Relaxed surfaces of CaHg (Pm-3m)

Miller indices refer to the conventional cell with roughly a = 3.8 Å. A slab's termination, or an adsorbate's site, needn't be the most stable one. Unless it was free, the lattice is the bulk crystal's, which may come from another functional.

A (110) slab (6 Ca and 6 Hg atoms), relaxed in r2SCAN:
12
Lattice="3.7551 0 0 0 5.3105 0 0 0 28.2962" pbc="T T F"
Ca 0 0 7.477
Hg 1.878 2.655 7.652
Hg 1.878 0 10.087
Ca 0 2.655 10.196
Ca 0 0 12.796
Hg 1.878 2.655 12.851
Hg 1.878 0 15.445
Ca 0 2.655 15.5
Ca 0 0 18.1
Hg 1.878 2.655 18.209
Hg 1.878 0 20.644
Ca 0 2.655 20.819

A (211) slab (10 Ca and 10 Hg atoms), relaxed in r2SCAN:
20
Lattice="5.3105 0 0 0 6.504 0 0 0 28.817" pbc="T T F"
Ca 0 0.141 7.551
Hg 0 3.353 7.721
Hg 2.655 1.081 9.014
Ca 2.655 4.339 9.053
Ca 0 2.161 10.634
Hg 0 5.458 10.567
Ca 2.655 0 12.101
Hg 2.655 3.264 12.107
Hg 0 1.059 13.643
Ca 0 4.344 13.65
Ca 2.655 2.16 15.167
Hg 2.655 5.445 15.174
Ca 0 0 16.716
Hg 0 3.24 16.71
Ca 2.655 4.343 18.183
Hg 2.655 1.046 18.25
Ca 0 2.164 19.764
Hg 0 5.423 19.803
Hg 2.655 3.151 21.096
Ca 2.655 6.363 21.266

A (321) slab (15 Ca and 15 Hg atoms), relaxed in r2SCAN:
30
Lattice="6.504 0 0 2.168 8.1119 0 0 0 29.0702" pbc="T T F"
Ca 0.185 0.072 7.561
Hg 5.585 7.915 7.746
Ca 6.669 5.074 8.463
Hg 3.392 5.348 8.635
Ca 4.242 2.338 9.465
Hg 1.034 2.273 9.569
Hg 7.626 7.508 10.475
Ca 4.373 7.533 10.612
Ca 2.177 4.634 11.548
Hg 5.451 4.616 11.456
Ca 6.475 1.738 12.517
Hg 3.253 1.763 12.517
Ca 6.504 6.945 13.537
Hg 3.223 6.974 13.554
Hg 1.084 4.056 14.535
Ca 4.336 4.056 14.535
Hg 5.449 1.138 15.516
Ca 2.168 1.167 15.533
Hg 5.419 6.349 16.553
Ca 2.197 6.374 16.553
Ca 6.494 3.478 17.522
Hg 3.221 3.496 17.614
Ca 4.299 0.579 18.458
Hg 1.046 0.604 18.595
Hg 7.638 5.839 19.502
Ca 4.43 5.774 19.605
Hg 5.28 2.764 20.435
Ca 2.003 3.038 20.607
Hg 3.087 0.197 21.325
Ca 8.487 8.039 21.509

A (111) slab (7 Ca and 7 Hg atoms), relaxed in r2SCAN with the first 6 atoms held:
14
Lattice="5.3105 0 0 2.6552 4.599 0 0 0 29.112" pbc="T T F"
Hg 2.655 1.533 11.846
Ca 5.31 3.066 12.93
Hg 0 0 14.014
Ca 2.655 1.533 15.098
Hg 5.31 3.066 16.182
Ca 0 0 17.266
Hg 0 0 7.877
Ca 2.655 1.533 8.599
Hg 5.31 3.066 9.599
Ca 0 0 10.861
Hg 2.655 1.533 18.359
Ca 5.31 3.066 19.402
Hg 0 0 20.538
Ca 2.655 1.533 21.535
